Relaxed structures from a DFT study of Si on As's site at the Ga core of the 90° Shockley partial in GaAs (F-43m)

They can include metastable forms and reference structures, such as a clean host or a free molecule. Learned potentials proposed many of the starting structures, and made any amorphous part.

The defect in the dipole's cell (As287Ga288Si, net moment 1 μB), relaxed in r2SCAN:
576
Lattice="19.6274 -19.6999 0.0151 21.968 19.6999 -0.0305 0 0 16.0337" pbc="T T T"
Ga 22.728 -15.994 0.009
As 15.682 -13.53 0.008
Ga 18.003 -12.708 0.01
As 10.984 -10.258 0.022
As 17.97 -10.248 0.007
Ga 20.289 -9.432 0.006
As 20.323 -6.973 0.006
As 27.201 -6.988 0
Ga 22.64 -6.151 0.003
Ga 29.504 -6.2 0.019
Ga 8.607 -6.125 0.01
Ga 15.7 -6.139 0
As 8.498 -3.669 0.018
As 22.762 -3.691 0.001
As 29.561 -3.742 0.013
Ga 3.822 -2.875 0.002
Ga 18.185 -2.869 0.001
Ga 25.081 -2.862 -0.006
As 3.485 -0.415 0.048
As 18.522 -0.423 -0.002
Ga 1.13 0.417 0.003
As 35.449 2.826 0.002
As 7.631 2.889 -0.006
As 21.139 2.871 -0.003
As 14.362 2.999 0
Ga 23.47 3.709 -0.006
Ga 37.761 3.713 -0.015
Ga 16.644 3.753 0.004
As 30.603 6.105 0.03
As 16.711 6.187 0.008
As 23.582 6.163 -0.002
Ga 19.006 6.993 -0.001
Ga 25.912 6.978 0.001
Ga 32.942 6.957 0
As 12.134 9.415 -0.011
As 19.025 9.439 0.003
As 25.949 9.438 -0.003
Ga 14.431 10.207 0.028
Ga 21.323 10.266 -0.007
Ga 28.276 10.263 0.007
As 21.285 12.722 -0.011
As 28.252 12.726 -0.011
Ga 16.689 13.465 -0.009
Ga 23.59 13.544 -0.016
As 23.479 16.001 -0.024
Ga 18.852 16.798 -0.023
Ga 7.895 0.416 0.079
Ga 30.587 3.621 0.085
As 14.405 12.646 0.069
Ga 31.872 -3.015 0.215
Ga 13.884 0.616 0.269
As 32.43 -0.625 0.723
Ga 11.645 0.609 1.318
As 34.724 -0.616 1.739
Ga 12.181 -6.059 1.945
As 12.245 -3.575 1.856
As 28.787 -0.474 1.949
Ga 24.321 0.428 1.933
As 10.973 2.932 1.905
As 16.987 -16.816 2.007
Ga 19.292 -15.985 2.011
As 19.173 -13.533 2.009
As 26.045 -13.501 1.99
Ga 14.474 -12.743 2.015
Ga 21.478 -12.713 2.008
As 14.468 -10.261 2.008
As 21.44 -10.258 2.006
As 28.305 -10.253 1.991
Ga 30.615 -9.506 2.003
Ga 9.821 -9.392 2.029
Ga 16.802 -9.431 2.014
Ga 23.741 -9.432 2.006
As 30.605 -7.079 2.009
As 16.84 -6.963 2.018
As 23.768 -6.98 2.005
As 9.832 -6.904 2.016
Ga 19.176 -6.151 2.012
Ga 26.072 -6.173 2.001
As 5.028 -3.672 2.023
As 19.304 -3.69 2.017
As 26.164 -3.716 1.999
Ga 35.106 -3.035 2.007
Ga 21.64 -2.858 2.003
Ga 28.468 -2.931 2.013
Ga 14.683 -2.815 1.98
As 21.965 -0.409 1.984
Ga 17.495 0.411 2.032
Ga 39.284 0.432 1.962
As 4.238 2.869 1.998
As 17.717 2.869 2.007
As 24.635 2.874 1.987
Ga 34.159 3.574 2.008
Ga 20.019 3.7 2.005
Ga 27.008 3.672 1.997
Ga 6.486 3.76 1.969
Ga 13.214 3.823 1.976
As 27.089 6.14 1.999
As 34.104 6.072 1.995
As 13.272 6.241 2.005
As 20.129 6.154 2.004
Ga 29.438 6.946 2.04
Ga 8.701 7.017 1.952
Ga 15.577 6.986 2.013
Ga 22.436 6.989 2.003
As 15.582 9.422 2.027
As 22.474 9.446 2.001
As 29.465 9.432 2.012
Ga 17.873 10.242 2.008
Ga 24.79 10.272 1.999
As 17.834 12.689 2.006
As 24.764 12.732 1.994
Ga 20.12 13.524 1.995
Ga 27.086 13.566 1.996
As 20.007 15.978 1.982
Ga 22.289 16.814 1.976
As 21.974 19.274 1.969
Ga 32.89 -6.301 2.116
Ga 7.356 -2.81 2.059
As 15.206 -0.402 2.061
Ga 4.648 0.419 2.061
As 31.709 2.772 2.137
As 32.854 -3.87 2.239
As 7.025 -0.351 2.207
Ga 31.033 0.399 2.453
As 11.758 -0.369 3.638
Ga 11.189 -2.762 3.914
As 38.084 -0.429 3.907
Ga 27.641 0.407 3.904
Ga 35.699 0.415 3.876
Ga 9.856 3.805 3.93
As 9.847 6.236 3.944
As 20.44 -16.825 4.015
Ga 22.73 -15.994 4.019
As 15.68 -13.542 4.014
As 22.618 -13.543 4.013
Ga 18.002 -12.717 4.013
Ga 24.907 -12.718 4.008
As 10.984 -10.266 4.026
As 17.973 -10.258 4.013
As 24.864 -10.272 4.008
Ga 27.158 -9.474 3.999
Ga 13.307 -9.389 4.006
Ga 20.291 -9.438 4.011
As 20.327 -6.981 4.011
As 27.157 -7.042 4.006
As 13.326 -6.901 3.986
Ga 29.466 -6.332 4.012
Ga 22.639 -6.153 4.008
Ga 15.681 -6.11 4.022
Ga 8.679 -6.008 4.026
As 29.459 -3.918 4.001
As 36.237 -3.767 4.03
As 22.758 -3.697 4.005
As 15.778 -3.643 4.033
As 8.701 -3.499 4.029
Ga 3.788 -2.886 4.016
Ga 18.158 -2.85 4.02
Ga 25.071 -2.874 4
As 3.44 -0.429 4.009
As 25.341 -0.421 3.975
Ga 1.127 0.419 3.989
Ga 14.053 0.395 4.049
Ga 20.866 0.421 4.024
As 28.148 2.829 4.025
As 14.287 2.869 3.96
As 21.153 2.872 4.005
As 35.421 2.856 3.994
As 7.574 2.998 3.989
Ga 16.581 3.684 4.004
Ga 23.485 3.704 3.996
Ga 37.759 3.7 3.975
As 16.682 6.139 4.014
As 23.596 6.165 4.001
Ga 32.943 6.944 4.007
Ga 12.137 7.019 4.006
Ga 18.982 6.962 4.007
Ga 25.927 6.99 4.001
As 12.129 9.446 4.011
As 19.012 9.414 4.007
As 25.972 9.458 4
Ga 14.439 10.195 4.039
Ga 21.31 10.25 4.005
Ga 28.305 10.301 4.009
As 21.273 12.706 3.999
As 28.309 12.785 3.998
Ga 16.689 13.482 4.018
Ga 23.576 13.53 3.995
As 23.456 15.984 3.984
Ga 18.852 16.818 3.978
As 18.517 -0.406 4.078
Ga 30.57 3.613 4.132
As 30.597 6.098 4.072
As 14.423 12.624 4.079
Ga 31.668 -3.042 4.243
Ga 8.067 0.607 4.284
As 31.152 -0.638 4.77
Ga 10.304 0.597 5.323
As 28.849 -0.621 5.762
As 34.781 -0.48 5.924
Ga 39.252 0.419 5.925
As 10.942 2.92 5.905
As 16.962 -16.825 6.015
Ga 19.275 -15.995 6.018
As 19.162 -13.54 6.021
As 26.043 -13.502 6.024
Ga 14.511 -12.7 6.018
Ga 21.469 -12.721 6.019
As 21.431 -10.266 6.018
As 28.308 -10.256 6.002
As 14.486 -10.233 6.008
Ga 30.609 -9.481 6.03
Ga 9.821 -9.395 6.029
Ga 16.817 -9.422 6.015
Ga 23.732 -9.443 6.012
As 30.603 -7.052 6.039
As 16.854 -6.962 6.013
As 23.755 -6.993 6.015
As 9.83 -6.906 6.028
Ga 19.186 -6.15 6.015
Ga 26.058 -6.202 6.013
Ga 12.175 -6.055 6.009
As 26.125 -3.755 6.012
As 5.001 -3.703 6.012
As 19.313 -3.694 6.013
As 12.226 -3.567 6.008
Ga 28.424 -3.026 5.987
Ga 21.648 -2.863 6.012
Ga 35.08 -2.944 6.017
Ga 7.314 -2.825 6.011
As 21.976 -0.416 6.024
Ga 4.469 0.41 6.044
Ga 24.297 0.439 6.001
As 4.234 2.875 6.009
As 17.695 2.864 6.013
As 24.617 2.883 6.01
Ga 13.231 3.714 5.971
Ga 20.012 3.688 6.006
Ga 26.975 3.7 6.002
Ga 34.239 3.69 6.036
Ga 6.494 3.759 6.013
As 20.123 6.146 6.01
As 13.257 6.163 5.992
As 27.077 6.16 6.014
As 34.158 6.15 6.009
Ga 8.706 7.006 5.962
Ga 15.555 6.959 6.018
Ga 22.434 6.977 6.005
Ga 29.422 6.974 6.049
As 15.575 9.401 6.039
As 22.47 9.434 6.006
As 29.459 9.45 6.023
Ga 17.869 10.22 6.012
Ga 24.786 10.257 6.005
As 17.839 12.666 6.01
As 24.754 12.715 5.998
Ga 20.118 13.527 6.001
Ga 27.072 13.543 5.999
As 20.004 15.986 5.987
Ga 22.287 16.822 5.986
As 21.974 19.283 5.959
Ga 32.899 -6.29 6.092
Ga 14.634 -2.788 6.06
As 6.746 -0.411 6.08
Ga 17.318 0.419 6.075
As 32.867 -3.856 6.172
As 14.925 -0.336 6.2
As 31.911 2.825 6.151
Ga 32.553 0.444 6.457
As 10.188 -0.398 7.628
Ga 10.81 -2.794 7.924
As 25.502 -0.42 7.94
Ga 27.895 0.42 7.898
Ga 35.933 0.391 7.881
Ga 9.869 3.78 7.915
As 20.434 -16.826 8.024
Ga 22.725 -15.994 8.021
As 15.682 -13.531 8.027
As 22.624 -13.537 8.022
Ga 18.003 -12.708 8.027
Ga 24.907 -12.681 8.017
As 10.984 -10.258 8.036
As 17.97 -10.248 8.025
As 24.879 -10.237 8.018
Ga 13.313 -9.411 8.016
Ga 20.288 -9.432 8.023
Ga 27.182 -9.437 8.007
As 20.323 -6.973 8.024
As 27.201 -6.989 8.018
As 13.351 -6.937 7.997
Ga 22.64 -6.151 8.021
Ga 29.505 -6.2 8.036
Ga 8.605 -6.118 8.038
Ga 15.698 -6.138 8.02
As 36.229 -3.794 8.004
As 8.495 -3.663 8.027
As 15.824 -3.681 8.02
As 22.762 -3.691 8.02
As 29.562 -3.742 8.029
Ga 3.81 -2.877 8.032
Ga 18.181 -2.869 8.022
Ga 25.081 -2.862 8.011
As 18.511 -0.422 8.031
As 38.229 -0.437 7.964
Ga 1.105 0.414 8.031
Ga 20.837 0.422 8.009
As 35.448 2.826 8.019
As 7.632 2.877 7.987
As 21.137 2.87 8.016
As 28.185 2.858 7.983
As 14.359 2.998 8.007
Ga 23.469 3.708 8.012
Ga 37.76 3.712 8.003
Ga 16.641 3.75 8.017
As 30.603 6.105 8.047
As 9.841 6.211 7.96
As 16.71 6.185 8.023
As 23.581 6.162 8.015
Ga 12.139 6.984 7.991
Ga 19.004 6.991 8.015
Ga 25.912 6.978 8.019
Ga 32.942 6.957 8.013
As 12.134 9.413 8.004
As 19.023 9.437 8.019
As 25.949 9.437 8.015
Ga 14.43 10.206 8.043
Ga 21.321 10.264 8.011
Ga 28.276 10.263 8.029
As 21.281 12.718 8.006
As 28.251 12.725 8.013
Ga 16.689 13.464 8.007
Ga 23.586 13.54 8.005
As 23.47 15.996 7.99
Ga 18.851 16.798 7.996
As 3.443 -0.422 8.081
Ga 7.901 0.397 8.054
Ga 30.587 3.622 8.101
As 14.404 12.645 8.085
Ga 31.872 -3.015 8.232
Ga 13.883 0.616 8.285
As 32.431 -0.626 8.74
Ga 11.624 0.624 9.294
As 34.724 -0.616 9.757
As 12.224 -3.552 9.898
As 10.976 2.945 9.899
As 16.986 -16.816 10.026
Ga 19.29 -15.984 10.029
As 19.172 -13.532 10.028
As 26.05 -13.511 10.006
Ga 14.472 -12.741 10.032
Ga 21.476 -12.711 10.023
As 14.466 -10.26 10.026
As 21.44 -10.257 10.023
As 28.307 -10.257 10.007
Ga 30.616 -9.507 10.018
Ga 9.821 -9.386 10.041
Ga 16.8 -9.431 10.031
Ga 23.741 -9.432 10.024
As 30.606 -7.08 10.025
As 16.838 -6.963 10.038
As 23.769 -6.98 10.023
As 9.824 -6.908 10.041
Ga 19.174 -6.152 10.03
Ga 26.073 -6.173 10.019
Ga 12.162 -6.041 9.963
As 5.031 -3.67 10.03
As 19.302 -3.691 10.036
As 26.165 -3.716 10.016
Ga 35.106 -3.035 10.024
Ga 21.638 -2.858 10.02
Ga 28.469 -2.931 10.03
Ga 14.657 -2.821 10.002
As 28.789 -0.474 9.965
As 21.965 -0.41 10.004
Ga 24.321 0.428 9.951
Ga 39.278 0.431 9.987
As 4.241 2.876 10.012
As 17.709 2.868 10.024
As 24.634 2.873 10.005
Ga 34.158 3.576 10.024
Ga 6.499 3.746 9.963
Ga 20.015 3.698 10.023
Ga 27.008 3.672 10.014
Ga 13.218 3.83 9.981
As 27.088 6.139 10.017
As 34.103 6.074 10.011
As 13.272 6.246 10.017
As 20.125 6.153 10.021
Ga 8.704 7.012 9.961
Ga 15.578 6.988 10.027
Ga 22.434 6.987 10.02
As 15.582 9.422 10.043
As 22.471 9.444 10.017
As 29.465 9.431 10.032
Ga 17.873 10.242 10.025
Ga 24.787 10.271 10.018
As 17.833 12.689 10.023
As 24.764 12.73 10.011
Ga 20.119 13.523 10.012
Ga 27.085 13.568 10.026
As 20.008 15.977 10
Ga 22.29 16.813 9.996
As 21.965 19.272 10
Ga 32.891 -6.302 10.132
Ga 7.379 -2.848 10.13
As 15.165 -0.403 10.098
Ga 4.632 0.428 10.065
Ga 17.467 0.413 10.064
Ga 29.437 6.948 10.057
As 7.005 -0.374 10.174
As 31.709 2.773 10.154
As 32.854 -3.871 10.256
Ga 31.034 0.399 10.469
As 11.66 -0.373 11.644
Ga 11.039 -2.787 11.933
As 38.079 -0.43 11.929
Ga 27.643 0.407 11.92
Ga 35.696 0.416 11.895
Ga 9.886 3.811 11.928
As 20.445 -16.824 12.031
Ga 22.733 -15.986 12.03
As 15.678 -13.542 12.03
As 22.619 -13.538 12.029
Ga 18 -12.716 12.03
Ga 24.911 -12.721 12.022
As 10.981 -10.263 12.042
As 17.971 -10.258 12.03
As 24.867 -10.275 12.025
Ga 27.16 -9.477 12.015
Ga 13.301 -9.383 12.022
Ga 20.289 -9.439 12.028
As 20.327 -6.982 12.028
As 27.158 -7.043 12.023
As 13.317 -6.895 12.001
Ga 29.467 -6.333 12.029
Ga 22.639 -6.153 12.025
Ga 15.672 -6.11 12.039
Ga 8.68 -5.941 12.041
As 29.459 -3.918 12.018
As 36.238 -3.767 12.048
As 22.758 -3.698 12.021
As 15.77 -3.643 12.049
Si 8.685 -3.512 12.035
Ga 3.804 -2.894 12.033
Ga 18.15 -2.853 12.036
Ga 25.072 -2.875 12.016
As 3.456 -0.431 12.027
As 25.344 -0.421 11.99
Ga 1.137 0.421 12.009
Ga 20.861 0.42 12.04
As 28.148 2.829 12.041
As 14.277 2.882 11.976
As 21.15 2.87 12.022
As 35.419 2.858 12.011
As 7.602 3.005 12.003
Ga 16.58 3.687 12.023
Ga 23.482 3.703 12.013
Ga 37.758 3.701 11.993
As 16.68 6.141 12.031
As 9.85 6.238 11.96
As 23.593 6.163 12.017
Ga 32.942 6.948 12.024
Ga 12.141 7.021 12.02
Ga 18.981 6.962 12.024
Ga 25.924 6.987 12.018
As 12.13 9.447 12.027
As 19.012 9.414 12.024
As 25.969 9.453 12.017
Ga 21.31 10.251 12.022
Ga 28.298 10.306 12.025
As 21.275 12.707 12.016
As 28.322 12.778 12.013
Ga 16.69 13.482 12.035
Ga 23.578 13.532 12.012
As 23.465 15.987 12.001
Ga 18.854 16.817 11.996
As 18.509 -0.408 12.095
Ga 13.989 0.422 12.075
Ga 30.57 3.615 12.148
As 30.597 6.099 12.089
Ga 14.44 10.196 12.055
As 14.423 12.624 12.096
Ga 7.981 0.605 12.23
Ga 31.668 -3.042 12.26
As 31.153 -0.638 12.787
Ga 10.39 0.617 13.464
As 28.849 -0.622 13.779
As 34.778 -0.48 13.942
Ga 39.256 0.421 13.942
As 10.941 2.958 13.938
As 16.964 -16.824 14.03
Ga 19.277 -15.995 14.033
As 19.162 -13.54 14.037
As 26.05 -13.505 14.038
Ga 14.509 -12.699 14.034
Ga 21.469 -12.72 14.036
As 21.431 -10.265 14.035
As 28.31 -10.257 14.019
As 14.484 -10.233 14.022
Ga 30.611 -9.481 14.048
Ga 16.815 -9.422 14.032
Ga 23.733 -9.443 14.027
As 16.852 -6.963 14.027
As 23.755 -6.993 14.03
As 9.823 -6.915 14.033
Ga 19.185 -6.152 14.03
Ga 26.059 -6.202 14.028
Ga 12.161 -6.05 14.026
As 26.126 -3.756 14.028
As 5.023 -3.69 14.035
As 19.313 -3.696 14.026
As 12.22 -3.559 13.995
Ga 28.424 -3.026 14.003
Ga 7.371 -2.868 13.959
Ga 21.648 -2.864 14.027
Ga 35.08 -2.944 14.034
As 21.981 -0.417 14.034
Ga 4.51 0.435 14.037
Ga 24.3 0.439 14.014
As 4.241 2.888 14.02
As 17.691 2.864 14.031
As 24.618 2.883 14.025
Ga 13.249 3.727 13.999
Ga 20.01 3.688 14.023
Ga 26.975 3.7 14.018
Ga 6.508 3.755 14.043
As 20.122 6.147 14.027
As 13.257 6.173 14.013
As 27.077 6.159 14.03
As 34.156 6.152 14.027
Ga 8.711 7.006 13.983
Ga 15.558 6.963 14.038
Ga 22.434 6.978 14.021
As 22.471 9.436 14.023
As 29.459 9.449 14.036
Ga 17.871 10.222 14.029
Ga 24.787 10.26 14.019
As 17.841 12.668 14.027
As 24.759 12.72 14.014
Ga 20.12 13.529 14.018
Ga 27.08 13.551 14.001
As 20.009 15.988 14.004
Ga 22.295 16.822 14.003
As 21.982 19.284 13.976
Ga 9.822 -9.392 14.05
As 30.604 -7.052 14.056
Ga 32.899 -6.29 14.11
Ga 14.62 -2.79 14.075
As 6.806 -0.428 14.113
Ga 17.305 0.42 14.086
Ga 34.237 3.692 14.054
Ga 29.421 6.976 14.065
As 15.575 9.404 14.057
As 32.867 -3.856 14.189
As 14.902 -0.333 14.208
As 31.91 2.825 14.168
Ga 32.551 0.444 14.475
As 10.171 -0.417 15.713
Ga 10.82 -2.825 15.922
Ga 27.895 0.42 15.915
Ga 35.932 0.392 15.897
As 20.438 -16.826 16.037
As 22.626 -13.537 16.038
Ga 24.907 -12.68 16.032
As 24.88 -10.236 16.032
Ga 13.314 -9.414 16.031
Ga 27.182 -9.436 16.023
As 13.354 -6.942 16.004
As 36.229 -3.794 16.021
As 15.828 -3.681 16.027
As 25.502 -0.42 15.956
As 38.229 -0.437 15.978
Ga 20.845 0.422 16.016
As 28.185 2.857 15.999
Ga 9.871 3.788 15.967
As 9.841 6.217 15.985
Ga 12.141 6.986 16.017
